Relaxed crystal structures

K3Au3P2 (R-3m), relaxed in PBE:
{"group": "R-3m", "cell": {"a": 6.322, "c": 19.51}, "sites": [["K", "6c", 0, 0, 0.0885], ["K", "3b", 0, 0, 0.5], ["Au", "9e", 0.5, 0, 0], ["P", "6c", 0, 0, 0.2526]]}
